Relaxed point defects in Bi24V2O41 (P222)

Each is one defect in a periodic cell, named by the atoms that it adds and removes. Nearby atoms may have rearranged, and its site needn't be the most stable one. Unless it was free, the lattice is the bulk crystal's, which may come from another functional.

V in place of one O atom (Bi24O40V3, charge +3, atomic moments summing to 1.8 μB), loosely relaxed in r2SCAN:
67
Lattice="0 -10.2655 0 -10.2714 0 0 0 0 -10.322" pbc="T T T"
V -0.055 -10.261 -10.319
Bi -3.232 -8.442 -10.269
O -2.694 -3.833 -10.275
O -7.614 -6.394 -10.223
Bi -7.097 -1.754 -10.223
O -9.333 -9.267 -9.321
O -1.038 -0.988 -9.306
V -5.111 -10.244 -8.667
O -5.325 -1.971 -8.706
Bi -3.217 -5.065 -8.563
Bi -0.11 -6.974 -8.532
Bi -6.98 -5.164 -8.522
Bi -10.058 -3.272 -8.492
O -1.94 -8.237 -8.359
O -8.265 -1.973 -8.315
O -1.281 -5.255 -7.828
O -8.904 -4.982 -7.752
O -6.639 -9.829 -7.714
O -3.601 -0.316 -7.598
O -7.048 -6.924 -7.154
O -3.049 -3.289 -7.198
Bi -1.657 -9.95 -7.044
Bi -8.49 -0.238 -6.961
Bi -5.246 -8.099 -6.831
O -10.118 -7.685 -6.571
Bi -4.676 -2.083 -6.61
O -0.036 -2.568 -6.52
O -4.124 -6.122 -6.173
O -6.06 -4.037 -6.206
Bi -8.449 -6.904 -5.41
Bi -1.693 -3.371 -5.361
O -2.509 -8.912 -5.312
V -5.115 -5.078 -5.172
O -7.696 -1.312 -5.219
O -7.769 -8.858 -5.091
O -2.551 -1.457 -5.142
Bi -1.832 -6.961 -4.924
Bi -8.413 -3.261 -4.878
O -4.086 -4.06 -4.264
O -6.128 -6.004 -4.151
O -0.089 -7.658 -3.814
O -10.215 -2.57 -3.825
Bi -8.507 -9.944 -3.375
Bi -1.885 -0.27 -3.423
Bi -4.962 -8.371 -3.293
Bi -5.447 -1.744 -3.214
O -3.097 -7.169 -3.131
O -7.283 -3 -3.004
O -3.828 -10.172 -2.731
O -1.359 -5.041 -2.596
O -6.581 0.001 -2.582
O -8.959 -5.157 -2.548
O -8.227 -8.11 -2.127
O -2.115 -2.082 -2.139
Bi -10.107 -6.885 -1.877
Bi -0.243 -3.283 -1.857
Bi -3.319 -5.304 -1.844
Bi -7.005 -4.887 -1.78
O -5.199 -7.568 -1.293
O -5.127 -2.608 -1.296
O -1.081 -9.278 -1.002
O -9.326 -1.002 -0.998
Bi -7.005 -8.399 -0.339
Bi -3.331 -1.825 -0.291
O -5.14 -10.2 -0.121
O -2.541 -6.431 -0.144
O -7.747 -3.77 -0.054

V in place of one O atom (Bi24O40V3, charge +5), loosely relaxed in r2SCAN:
67
Lattice="0 -10.2655 0 -10.2714 0 0 0 0 -10.322" pbc="T T T"
O -7.686 -6.468 -10.309
O -2.567 -3.775 -10.316
O -5.148 -10.191 -10.167
Bi -6.885 -1.899 -10.195
O -9.043 -9.276 -9.511
O -0.823 -0.918 -9.373
O -5.2 -2.604 -8.965
O -4.871 -7.978 -8.666
V -5.041 -9.653 -8.59
O -1.913 -8.263 -8.557
Bi -0.116 -6.882 -8.611
Bi -6.96 -5.335 -8.569
Bi -3.223 -4.986 -8.63
Bi -10.024 -3.299 -8.557
O -8.131 -2.108 -8.284
O -1.277 -5.202 -7.882
O -3.656 -0.2 -7.868
O -8.916 -5.049 -7.835
O -6.427 -10.125 -7.614
O -3.076 -3.259 -7.229
O -7.219 -7.013 -7.113
Bi -8.502 -0.374 -7.088
Bi -1.717 -9.832 -7.05
Bi -4.868 -2.147 -6.922
O -0.025 -7.737 -6.676
O -0.023 -2.48 -6.617
O -6.041 -4.009 -6.255
O -4.246 -6.227 -6.153
Bi -5.688 -8.096 -6.058
Bi -8.747 -6.845 -5.459
O -2.671 -8.847 -5.391
Bi -1.703 -3.248 -5.435
O -7.72 -1.293 -5.292
V -5.17 -5.1 -5.198
O -2.574 -1.349 -5.193
O -7.771 -8.738 -5.147
Bi -2.03 -6.901 -4.91
Bi -8.423 -3.269 -4.922
O -6.271 -6.121 -4.357
O -4.137 -4.214 -4.173
O -0.192 -7.621 -3.917
O -10.17 -2.472 -3.884
Bi -8.522 -9.995 -3.476
Bi -1.937 -0.214 -3.457
Bi -5.397 -1.724 -3.312
O -7.188 -3.036 -3.115
Bi -5.047 -8.389 -2.952
O -3.096 -7.163 -3.008
O -8.945 -5.122 -2.699
O -1.355 -4.927 -2.725
O -3.832 -10.175 -2.567
O -6.619 -0.057 -2.619
O -8.347 -8.151 -2.205
O -2.094 -2.019 -2.163
Bi -10.147 -6.802 -1.991
Bi -3.253 -5.173 -1.886
Bi -7.022 -4.9 -1.883
Bi -0.23 -3.19 -1.923
O -5.069 -2.539 -1.378
O -9.335 -0.92 -1.226
O -0.981 -9.122 -1.029
Bi -7.175 -8.468 -0.436
Bi -3.326 -1.805 -0.274
Bi -2.898 -8.392 -0.165
O -2.382 -6.369 -0.221
V -10.19 -10.213 -0.11
O -7.687 -3.846 -0.118

V in place of one O atom (Bi24O40V3, charge +7), loosely relaxed in r2SCAN:
67
Lattice="0 -10.2655 0 -10.2714 0 0 0 0 -10.322" pbc="T T T"
O -7.659 -6.464 -10.303
O -2.61 -3.813 -10.312
O -9.247 -9.318 -9.394
O -1.018 -0.943 -9.373
O -5.337 -1.363 -9.202
O -4.946 -8.75 -9.079
Bi -0.169 -6.937 -8.589
Bi -7.029 -5.23 -8.573
Bi -3.246 -5.032 -8.573
Bi -10.102 -3.323 -8.598
O -2.059 -8.22 -8.472
O -8.206 -2.045 -8.488
V -5.135 -10.23 -8.286
O -1.297 -5.225 -7.86
O -8.978 -5.037 -7.861
O -6.539 -10.034 -7.281
O -7.326 -7.038 -7.256
O -2.946 -3.218 -7.271
O -3.715 -0.248 -7.317
Bi -1.664 -9.75 -7.028
Bi -8.602 -0.528 -7.035
O -0.093 -7.75 -6.618
O -10.173 -2.514 -6.627
O -4.209 -6.174 -6.412
O -6.056 -4.076 -6.403
Bi -5.853 -8.054 -6.188
Bi -4.4 -2.189 -6.193
Bi -8.804 -6.816 -5.426
V -5.131 -5.128 -5.399
Bi -1.466 -3.447 -5.439
O -2.564 -8.949 -5.22
O -7.714 -1.325 -5.22
O -7.736 -8.654 -5.083
O -2.522 -1.604 -5.095
Bi -1.961 -6.97 -4.822
Bi -8.311 -3.307 -4.826
O -6.151 -6.232 -4.529
O -4.109 -4.021 -4.532
O -0.108 -7.674 -3.88
O -10.166 -2.608 -3.888
Bi -8.452 -9.94 -3.413
Bi -1.819 -0.324 -3.408
Bi -4.863 -8.492 -3.153
Bi -5.408 -1.788 -3.153
O -3.043 -7.264 -2.943
O -7.23 -3.015 -2.943
O -8.917 -5.228 -2.687
O -1.36 -5.053 -2.691
O -3.732 -10.244 -2.518
O -6.544 -0.036 -2.517
O -2.04 -2.128 -2.152
O -8.23 -8.143 -2.141
Bi -10.084 -6.92 -1.916
Bi -0.196 -3.357 -1.925
Bi -3.272 -5.24 -1.822
Bi -7.005 -5.042 -1.818
O -5.215 -7.689 -1.257
O -5.051 -2.601 -1.266
O -0.971 -9.236 -1.095
O -9.327 -1.041 -1.105
Bi -7.075 -8.454 -0.32
Bi -3.198 -1.82 -0.331
Bi -3.039 -8.449 -0.156
Bi -7.253 -1.824 -0.19
O -2.525 -6.41 -0.146
O -7.752 -3.871 -0.148
V -0.004 -0.002 -0.064

V in place of one O atom (Bi24O40V3, charge -1, atomic moments summing to 1.7 μB), loosely relaxed in r2SCAN:
67
Lattice="0 -10.2655 0 -10.2714 0 0 0 0 -10.322" pbc="T T T"
O -7.875 -6.762 -10.26
Bi -3.409 -8.461 -10.232
V -0.052 -0.174 -10.188
Bi -6.85 -1.87 -10.066
O -9.58 -9.274 -9.155
O -5.154 -7.737 -9.052
O -0.735 -1.337 -9.123
O -5.11 -2.598 -8.918
Bi -6.964 -5.536 -8.766
Bi -3.243 -4.844 -8.618
Bi -0.323 -7.031 -8.498
Bi -9.878 -3.406 -8.414
O -2.16 -8.197 -8.208
O -8.096 -2.151 -8.104
O -6.487 -10.25 -7.689
O -8.793 -5.221 -7.708
O -1.363 -5.24 -7.742
O -3.737 -0.118 -7.61
O -7.141 -7.294 -7.321
O -3.006 -3.08 -7.221
Bi -5.327 -8.523 -7.098
Bi -8.449 -0.271 -6.983
Bi -1.78 -10.008 -6.944
Bi -4.839 -1.911 -6.949
O -10.219 -7.696 -6.525
O -5.988 -4.152 -6.42
O -10.223 -2.671 -6.432
O -4.066 -6.202 -6.148
Bi -8.397 -6.88 -5.609
Bi -1.74 -3.324 -5.361
V -5.099 -5.091 -5.286
O -7.79 -8.889 -5.177
O -2.415 -8.898 -5.193
O -7.779 -1.252 -5.158
Bi -1.949 -6.848 -5.066
O -2.358 -1.309 -5.12
Bi -8.263 -3.322 -4.97
O -6.223 -5.984 -4.332
O -4.162 -4.02 -4.319
O -0.095 -7.018 -3.673
O -10.064 -3.163 -3.705
Bi -8.355 -9.973 -3.385
Bi -5.029 -8.223 -3.405
O -3.22 -6.935 -3.25
V -10.046 -5.225 -3.151
O -7.052 -3.023 -3.165
Bi -5.116 -1.768 -3.183
Bi -1.893 -0.229 -3.24
O -3.823 -9.868 -2.825
O -1.568 -4.638 -2.711
O -6.428 -0.001 -2.646
O -7.887 -8.068 -2.351
O -2.841 -1.94 -2.34
Bi -7.331 -4.904 -2.004
Bi -3.41 -5.196 -1.797
Bi -0.389 -3.099 -1.506
O -5.167 -7.634 -1.379
Bi -9.732 -7.26 -1.42
O -5.155 -2.554 -1.208
O -9.144 -0.929 -0.888
O -1.412 -9.877 -0.779
Bi -6.72 -8.736 -0.343
O -2.637 -6.379 -0.157
O -4.996 -10.224 -0.066
Bi -3.451 -1.636 -0.141
O -7.72 -3.846 -0.005
O -2.516 -3.738 -0.011

V in place of one O atom (Bi24O40V3, charge -3, atomic moments summing to 1.8 μB), loosely relaxed in r2SCAN:
67
Lattice="0 -10.2655 0 -10.2714 0 0 0 0 -10.322" pbc="T T T"
V -10.166 -10.151 -10.259
O -5.085 -10.225 -10.32
O -2.718 -3.79 -10.25
Bi -3.388 -8.521 -10.067
Bi -6.835 -1.736 -10.038
O -9.12 -9.253 -9.162
O -0.946 -0.84 -9.239
O -5.117 -7.664 -9.084
Bi -0.318 -6.52 -8.935
O -5.092 -2.562 -8.916
Bi -10.18 -3.172 -8.556
Bi -7.228 -5.782 -8.538
Bi -3.44 -4.912 -8.502
O -2.005 -8.123 -8.307
O -8.337 -2.071 -8.322
O -9.138 -4.91 -7.941
O -3.585 -0.178 -7.839
V -8.704 -8.033 -7.72
O -1.494 -5.222 -7.684
O -6.437 -0.406 -7.612
O -2.977 -3.086 -7.269
Bi -5.965 -8.498 -7.152
Bi -1.723 -9.866 -7.086
Bi -4.749 -1.753 -6.943
Bi -8.434 -0.532 -6.837
O -0.075 -2.544 -6.525
O -9.879 -7.792 -6.321
O -3.946 -5.89 -6.076
O -6.1 -4.095 -6.017
Bi -1.79 -3.336 -5.452
O -2.512 -8.867 -5.266
O -7.606 -1.556 -5.162
Bi -8.128 -6.989 -5.15
V -5.021 -5.028 -5.072
O -2.485 -1.377 -5.104
O -7.484 -9.03 -4.875
Bi -1.676 -6.971 -4.898
Bi -8.384 -3.489 -4.758
O -5.945 -6.122 -4.068
O -4.086 -3.932 -4.101
O -10.137 -2.611 -3.773
O -0.31 -7.952 -3.601
Bi -4.798 -8.344 -3.484
Bi -1.775 -0.264 -3.385
Bi -8.468 -10.078 -3.257
Bi -5.365 -1.773 -3.286
O -3.101 -7.032 -3.222
O -7.115 -3.091 -3.087
O -3.712 -10.123 -2.73
O -8.85 -5.089 -2.609
O -1.356 -5.008 -2.516
O -6.559 -0.153 -2.462
O -8.193 -8.256 -2.171
O -2.026 -2.001 -2.053
Bi -9.913 -6.958 -1.831
Bi -3.323 -5.239 -1.75
Bi -0.238 -3.283 -1.795
Bi -6.937 -4.884 -1.647
O -5.139 -7.674 -1.505
O -5.057 -2.541 -1.334
O -9.253 -0.923 -1.002
O -0.81 -9.039 -0.886
Bi -6.671 -8.62 -0.332
O -7.755 -6.444 -0.266
O -7.783 -3.632 -0.187
Bi -3.448 -1.682 -0.118
O -2.805 -6.425 -0.045

V in place of one O atom (Bi24O40V3, charge +2, atomic moments summing to 0.8 μB), loosely relaxed in r2SCAN:
67
Lattice="0 -10.2655 0 -10.2714 0 0 0 0 -10.322" pbc="T T T"
O -7.776 -6.559 -10.297
O -2.611 -6.451 -10.3
V -10.264 -0.085 -10.311
O -5.146 -0.072 -10.312
Bi -6.837 -1.768 -10.211
Bi -3.273 -8.497 -9.994
O -9.176 -9.313 -9.498
O -0.935 -0.92 -9.146
O -5.181 -2.593 -9.028
O -5.017 -7.674 -8.914
Bi -7.042 -5.313 -8.723
Bi -3.352 -4.814 -8.554
Bi -10.038 -3.151 -8.372
Bi -0.339 -6.836 -8.303
O -2.092 -8.12 -8.067
O -8.137 -2.024 -8.127
O -6.479 -10.061 -7.734
O -1.408 -5.07 -7.684
O -8.895 -4.982 -7.747
O -3.76 -10.248 -7.627
O -7.151 -7.119 -7.299
O -3.056 -2.95 -7.271
Bi -4.916 -1.745 -7.105
Bi -8.428 -0.099 -7.031
Bi -1.816 -9.996 -6.866
Bi -5.344 -8.382 -6.942
O -10.201 -7.598 -6.381
O -0.065 -2.387 -6.362
O -5.941 -4.168 -6.263
O -3.962 -6.191 -6.045
Bi -8.331 -6.843 -5.494
Bi -8.108 -3.265 -5.469
Bi -1.85 -3.277 -5.47
O -7.687 -1.163 -5.282
O -2.578 -8.882 -5.137
O -7.722 -8.831 -5.123
V -5.065 -5.17 -5.149
O -2.48 -1.306 -5.023
Bi -2.015 -6.883 -4.923
O -9.828 -4.407 -4.547
O -6.147 -6.183 -4.288
O -4.172 -4.175 -4.082
Bi -8.353 -10.026 -3.424
O -10.263 -7.063 -3.387
O -7.201 -3.163 -3.417
Bi -5.375 -1.948 -3.415
Bi -1.762 -0.187 -3.271
Bi -4.872 -8.523 -3.201
O -3.13 -7.156 -3.079
V -10.222 -5.269 -3.102
O -6.458 -0.192 -2.698
O -1.613 -4.847 -2.635
O -3.695 -10.231 -2.54
O -7.98 -8.311 -2.085
O -1.87 -1.979 -2.068
Bi -7.372 -4.939 -1.971
Bi -3.485 -5.398 -1.684
O -5.142 -2.581 -1.415
O -5.03 -7.726 -1.249
Bi -9.609 -7.314 -1.155
Bi -0.244 -3.198 -1.238
O -0.976 -9.335 -0.993
O -9.373 -1.191 -1.031
Bi -3.488 -1.659 -0.305
O -7.821 -3.778 -0.158
Bi -6.591 -8.655 -0.022
O -2.776 -3.783 -0.007

V in place of one O atom (Bi24O40V3, charge +4, atomic moments summing to 0.9 μB), loosely relaxed in r2SCAN:
67
Lattice="0 -10.2655 0 -10.2714 0 0 0 0 -10.322" pbc="T T T"
O -5.11 -10.255 -10.279
O -2.596 -3.8 -10.316
Bi -6.883 -1.872 -10.208
O -9.012 -9.285 -9.521
O -0.815 -0.913 -9.366
O -5.226 -2.591 -8.961
V -5.051 -9.633 -8.689
O -4.95 -7.892 -8.736
Bi -0.123 -6.898 -8.588
Bi -6.956 -5.337 -8.585
Bi -3.236 -4.996 -8.61
O -1.914 -8.299 -8.526
Bi -9.996 -3.268 -8.542
O -8.128 -2.039 -8.271
O -1.286 -5.218 -7.871
O -3.682 -0.3 -7.857
O -8.904 -5.029 -7.842
O -6.32 -10.078 -7.389
O -3.08 -3.254 -7.233
Bi -1.775 -9.957 -7.081
O -7.255 -7.028 -7.141
Bi -8.412 -0.25 -7.099
Bi -4.858 -2.09 -6.923
O -10.266 -7.714 -6.649
O -0.055 -2.537 -6.592
Bi -5.67 -8.092 -6.153
O -4.218 -6.163 -6.157
O -6.073 -4.012 -6.224
O -2.65 -8.901 -5.391
Bi -8.72 -6.821 -5.44
Bi -1.739 -3.298 -5.434
O -7.763 -1.25 -5.277
V -5.169 -5.077 -5.184
O -2.578 -1.381 -5.184
O -7.746 -8.709 -5.13
Bi -8.445 -3.227 -4.953
Bi -2.014 -6.95 -4.935
O -6.253 -6.116 -4.343
O -4.156 -4.172 -4.142
O -0.168 -7.615 -3.909
O -10.207 -2.497 -3.887
Bi -8.53 -9.976 -3.475
Bi -1.924 -0.242 -3.458
Bi -5.405 -1.738 -3.319
O -7.22 -3.019 -3.118
Bi -5.044 -8.4 -2.986
O -3.092 -7.178 -3.033
O -8.952 -5.124 -2.684
O -1.358 -4.947 -2.697
O -3.832 -10.198 -2.599
O -6.621 -0.055 -2.636
O -8.333 -8.144 -2.205
O -2.105 -2.037 -2.164
Bi -10.132 -6.816 -1.972
Bi -3.262 -5.204 -1.876
Bi -7.023 -4.873 -1.889
Bi -0.239 -3.197 -1.919
O -5.083 -2.564 -1.386
O -9.348 -0.926 -1.235
O -0.978 -9.126 -1.013
Bi -7.096 -8.439 -0.466
Bi -3.347 -1.814 -0.266
O -2.397 -6.383 -0.197
V -10.178 -10.208 -0.108
Bi -2.911 -8.403 -0.124
O -7.688 -3.835 -0.11
O -7.678 -6.457 -0.001

V in place of one O atom (Bi24O40V3, charge +6, atomic moments summing to 0.7 μB), loosely relaxed in r2SCAN:
67
Lattice="0 -10.2655 0 -10.2714 0 0 0 0 -10.322" pbc="T T T"
O -7.708 -6.448 -10.282
O -5.172 -10.155 -10.186
Bi -6.869 -1.886 -10.241
O -9.051 -9.251 -9.501
O -0.82 -0.916 -9.367
O -5.197 -2.568 -8.985
V -5.034 -9.669 -8.581
O -4.862 -7.997 -8.565
Bi -0.117 -6.847 -8.561
Bi -6.99 -5.27 -8.564
Bi -3.227 -4.968 -8.629
Bi -10.031 -3.277 -8.575
O -1.898 -8.256 -8.535
O -8.113 -2.097 -8.317
O -1.284 -5.164 -7.873
O -3.638 -0.234 -7.879
O -8.926 -5 -7.808
O -6.42 -10.067 -7.578
O -7.289 -7.024 -7.173
O -3.076 -3.239 -7.239
Bi -8.515 -0.413 -7.075
Bi -1.73 -9.837 -7.016
Bi -4.86 -2.134 -6.928
O -0.082 -7.693 -6.621
O -0.006 -2.439 -6.636
O -4.216 -6.178 -6.249
O -6.037 -4.011 -6.249
Bi -5.765 -8.02 -6.119
Bi -1.686 -3.259 -5.471
Bi -8.788 -6.842 -5.407
O -2.673 -8.866 -5.346
O -7.698 -1.309 -5.298
V -5.135 -5.114 -5.238
O -2.55 -1.355 -5.207
O -7.78 -8.719 -5.133
Bi -2.04 -6.906 -4.891
Bi -8.421 -3.277 -4.931
O -6.201 -6.236 -4.452
O -4.115 -4.248 -4.181
O -0.198 -7.62 -3.896
O -10.16 -2.47 -3.889
Bi -8.497 -10.011 -3.47
Bi -1.884 -0.25 -3.466
Bi -5.385 -1.786 -3.338
O -7.177 -3.072 -3.123
O -3.126 -7.189 -2.982
Bi -4.997 -8.453 -2.928
O -8.938 -5.156 -2.713
O -1.352 -4.946 -2.723
O -6.569 -0.074 -2.676
O -3.812 -10.205 -2.622
O -8.36 -8.18 -2.16
O -2.091 -2.042 -2.173
Bi -10.163 -6.801 -1.973
Bi -3.256 -5.14 -1.884
Bi -7.025 -4.925 -1.89
Bi -0.224 -3.198 -1.933
O -5.056 -2.55 -1.384
O -9.353 -0.918 -1.219
O -0.994 -9.137 -1.026
Bi -7.318 -8.463 -0.336
Bi -3.328 -1.792 -0.273
O -2.383 -6.351 -0.213
V -10.205 -10.216 -0.109
Bi -2.85 -8.369 -0.123
O -7.668 -3.85 -0.137
O -2.574 -3.762 -0.003

V in place of one O atom (Bi24O40V3, charge -2, atomic moments summing to 2.5 μB), loosely relaxed in r2SCAN:
67
Lattice="0 -10.2655 0 -10.2714 0 0 0 0 -10.322" pbc="T T T"
Bi -3.418 -8.456 -10.238
O -7.876 -6.765 -10.195
V -0.046 -0.181 -10.173
Bi -6.852 -1.878 -10.094
O -9.539 -9.264 -9.184
O -0.785 -1.273 -9.069
O -5.132 -7.72 -9.019
O -5.092 -2.577 -8.938
Bi -6.968 -5.505 -8.731
Bi -3.245 -4.844 -8.64
Bi -0.294 -7.021 -8.498
Bi -9.889 -3.375 -8.443
O -2.132 -8.193 -8.249
O -8.099 -2.105 -8.139
O -1.341 -5.202 -7.812
O -6.474 -10.203 -7.651
O -8.8 -5.156 -7.704
O -3.717 -0.091 -7.606
O -7.151 -7.265 -7.263
O -3.007 -3.079 -7.223
Bi -5.329 -8.457 -7.051
Bi -4.81 -1.88 -6.968
Bi -8.438 -0.249 -6.971
Bi -1.764 -9.968 -6.935
O -10.256 -7.679 -6.511
O -10.231 -2.657 -6.462
O -6.038 -4.131 -6.397
O -4.095 -6.17 -6.243
Bi -8.449 -6.894 -5.499
Bi -1.724 -3.321 -5.35
V -5.116 -5.114 -5.322
O -2.43 -8.876 -5.177
O -7.771 -1.26 -5.181
O -7.853 -8.91 -5.098
O -2.363 -1.296 -5.133
Bi -1.9 -6.831 -4.95
Bi -8.268 -3.358 -5.023
O -6.203 -6.068 -4.379
O -4.156 -4.078 -4.33
O -0.119 -7.085 -3.675
O -10.08 -3.073 -3.71
Bi -8.36 -10.09 -3.354
Bi -5.064 -8.287 -3.356
O -6.974 -3.04 -3.255
Bi -1.875 -0.214 -3.264
O -3.272 -6.972 -3.214
V -9.925 -5.121 -3.193
Bi -5.087 -1.815 -3.243
O -3.796 -9.884 -2.761
O -1.622 -4.691 -2.764
O -6.401 -0.087 -2.708
O -2.752 -1.964 -2.368
O -7.921 -8.229 -2.238
Bi -7.309 -4.909 -2.059
Bi -3.455 -5.197 -1.838
Bi -9.724 -7.171 -1.457
Bi -0.471 -3.16 -1.523
O -5.216 -7.667 -1.342
O -5.122 -2.551 -1.251
O -1.352 -9.857 -0.813
O -9.137 -0.983 -0.833
Bi -6.762 -8.725 -0.236
O -2.686 -6.368 -0.164
Bi -3.451 -1.618 -0.171
O -5.008 -10.228 -0.042
O -7.698 -3.857 -0.004
O -2.529 -3.725 -0.03

V in place of one Bi atom (Bi23O41V3, charge +2), loosely relaxed in r2SCAN:
67
Lattice="0 -10.2655 0 -10.2714 0 0 0 0 -10.322" pbc="T T T"
O -2.645 -3.847 -10.27
O -6.762 -9.401 -10.178
O -7.498 -6.658 -10.236
V -0.124 -0.1 -10.245
Bi -7.02 -1.742 -10.102
Bi -3.364 -8.474 -9.987
O -1.156 -1.151 -9.32
O -9.576 -9.378 -9.105
O -5.203 -2.477 -8.998
O -4.843 -7.486 -8.798
Bi -0.148 -7.09 -8.497
Bi -3.241 -5 -8.478
Bi -6.869 -5.403 -8.442
Bi -9.989 -3.384 -8.447
O -2.003 -8.266 -8.262
O -8.216 -2.018 -8.243
O -1.279 -5.286 -7.808
O -8.829 -5.095 -7.752
O -3.746 -0.089 -7.714
O -6.4 -10.255 -7.551
O -7.139 -7.198 -7.192
O -3.038 -3.115 -7.237
Bi -1.791 -10.095 -6.988
Bi -5.317 -8.439 -6.991
Bi -4.893 -1.837 -7.03
Bi -8.409 -0.173 -7.019
O -10.145 -7.71 -6.507
O -0.05 -2.694 -6.478
O -6.08 -4.265 -6.301
O -4.005 -6.16 -6.081
Bi -8.401 -6.933 -5.388
Bi -1.863 -3.335 -5.402
O -2.507 -8.935 -5.246
V -5.104 -5.172 -5.186
O -7.828 -1.315 -5.201
O -7.704 -8.883 -5.056
O -2.504 -1.363 -5.079
Bi -1.767 -6.989 -4.973
Bi -8.507 -3.277 -4.909
O -6.111 -6.185 -4.218
O -4.183 -4.107 -4.181
O -0.007 -7.646 -3.795
O -10.184 -2.573 -3.746
Bi -8.349 -10.089 -3.392
Bi -4.775 -8.478 -3.437
Bi -5.265 -1.831 -3.345
Bi -1.754 -0.283 -3.282
O -2.999 -7.207 -3.106
O -7.191 -2.98 -3.101
O -6.373 -0.035 -2.787
O -3.729 -10.208 -2.638
O -8.862 -5.174 -2.547
O -1.268 -5.117 -2.462
O -8.104 -8.2 -2.054
O -2.052 -2.098 -2.062
Bi -10.058 -6.855 -1.879
Bi -3.25 -5.397 -1.802
Bi -6.911 -4.717 -1.84
Bi -0.198 -3.263 -1.775
O -5.278 -7.684 -1.471
O -5.076 -2.58 -1.393
O -1.097 -9.398 -0.967
O -9.329 -1.094 -0.879
V -6.888 -8.05 -0.762
Bi -3.355 -1.873 -0.187
O -2.581 -6.551 -0.092
O -7.696 -3.8 -0.065

V in place of one Bi atom (Bi23O41V3, charge +1, atomic moments summing to 0.9 μB), loosely relaxed in r2SCAN:
67
Lattice="0 -10.2655 0 -10.2714 0 0 0 0 -10.322" pbc="T T T"
O -2.627 -3.816 -10.315
O -7.62 -6.575 -10.209
Bi -7.032 -1.735 -10.197
V -0.149 -0.084 -10.226
Bi -3.318 -8.466 -10.135
O -7.017 -9.598 -9.999
O -1.223 -1.141 -9.371
O -5.174 -7.689 -9.153
O -9.75 -9.351 -9.001
O -5.198 -2.397 -9.04
Bi -6.953 -5.354 -8.544
Bi -3.244 -4.934 -8.52
Bi -9.974 -3.302 -8.514
Bi -0.194 -7.021 -8.439
O -8.191 -1.945 -8.297
O -2.122 -8.13 -8.219
O -1.289 -5.179 -7.821
O -8.866 -5.027 -7.764
O -3.736 -0.031 -7.754
O -6.357 -10.203 -7.374
O -3.024 -3.079 -7.319
O -7.152 -7.163 -7.188
Bi -1.778 -9.998 -7.05
Bi -5.285 -8.354 -7.12
Bi -4.859 -1.78 -7.065
Bi -8.377 -0.174 -6.941
O -10.148 -7.643 -6.454
O -0.027 -2.611 -6.548
O -4.041 -6.048 -6.217
O -6.091 -4.112 -6.133
Bi -1.808 -3.347 -5.502
Bi -8.343 -6.921 -5.357
O -2.422 -8.943 -5.222
V -5.079 -5.134 -5.182
O -2.481 -1.381 -5.167
O -7.8 -1.336 -5.18
O -7.678 -8.871 -4.978
Bi -8.463 -3.295 -4.943
Bi -1.69 -7.009 -4.811
O -6.071 -6.195 -4.234
O -4.096 -4.154 -4.143
O -10.214 -2.655 -3.816
O -10.218 -7.737 -3.687
Bi -4.855 -8.544 -3.376
Bi -5.321 -1.902 -3.402
Bi -1.757 -0.329 -3.383
Bi -8.338 -9.943 -3.209
O -3.039 -7.264 -3.076
O -7.202 -3.08 -3.1
O -6.362 -0.116 -2.71
O -3.721 -0.019 -2.707
O -8.862 -5.242 -2.547
O -1.303 -5.143 -2.541
O -2.058 -2.137 -2.132
O -7.96 -8.158 -1.943
Bi -3.266 -5.403 -1.853
Bi -0.252 -3.36 -1.857
Bi -6.929 -4.827 -1.813
Bi -9.835 -7.002 -1.737
O -5.051 -2.661 -1.464
O -5.143 -7.879 -1.392
O -1.067 -9.359 -0.982
O -9.298 -1.051 -0.813
V -6.687 -8.122 -0.339
Bi -3.369 -1.86 -0.292
O -2.589 -6.518 -0.098
O -7.711 -3.851 -0.047

Bi in place of one O atom (Bi25O40V2, charge +1), loosely relaxed in r2SCAN:
67
Lattice="0 -10.2655 0 -10.2714 0 0 0 0 -10.322" pbc="T T T"
O -2.496 -6.553 -10.212
O -7.782 -6.241 -10.231
Bi -3.34 -8.492 -10.074
O -2.225 -3.97 -10.086
Bi -7.705 -1.743 -9.776
O -9.314 -9.184 -9.404
O -0.993 -0.96 -9.42
O -5.5 -2.339 -9.129
O -5.032 -7.676 -8.932
Bi -0.298 -7.024 -8.525
Bi -7.042 -5.166 -8.48
Bi -3.276 -4.996 -8.44
Bi -10.149 -3.379 -8.27
O -2.047 -8.318 -8.21
O -6.629 -10.142 -7.696
O -8.99 -5.122 -7.658
O -3.892 -0.074 -7.695
O -1.37 -5.273 -7.616
O -8.201 -2.403 -7.444
O -7.161 -7.083 -7.306
O -3.201 -3.098 -7.211
Bi -5.091 -1.835 -7.144
Bi -1.923 -10.14 -6.988
Bi -5.425 -8.425 -6.994
Bi -8.507 -0.194 -6.811
O -10.142 -7.744 -6.58
O -0.319 -2.534 -6.423
O -4.102 -6.195 -6.189
O -6.133 -4.221 -6.215
Bi -8.462 -6.846 -5.517
O -2.473 -8.938 -5.263
Bi -1.967 -3.315 -5.304
O -7.746 -8.817 -5.2
V -5.152 -5.214 -5.214
Bi -8.427 -3.194 -5.061
Bi -1.76 -6.975 -4.983
O -7.787 -1.181 -5.034
O -2.666 -1.373 -4.935
O -6.17 -6.196 -4.24
O -4.176 -4.197 -4.206
O -10.258 -7.618 -3.836
O -10.191 -2.605 -3.85
Bi -4.81 -8.347 -3.369
Bi -1.743 -0.159 -3.352
Bi -8.395 -9.843 -3.333
Bi -5.103 -2.165 -3.28
O -2.929 -7.158 -3.161
O -7.041 -3.163 -3.181
O -6.367 -10.075 -2.835
O -3.621 -9.986 -2.585
O -8.883 -5.152 -2.607
O -1.302 -4.973 -2.528
O -8.15 -8.047 -2.008
O -1.847 -1.93 -1.995
Bi -10.025 -6.86 -1.878
Bi -0.066 -3.293 -1.887
Bi -6.941 -4.897 -1.809
Bi -3.226 -5.415 -1.714
O -4.292 -3.319 -1.589
O -5.152 -7.655 -1.358
O -9.311 -0.821 -1.186
O -1.055 -9.147 -1.023
Bi -5.563 -0.527 -0.846
Bi -3.05 -2.089 -0.215
V -0.046 -10.169 -0.09
Bi -6.993 -8.201 -0.092
O -7.803 -3.735 -0.15
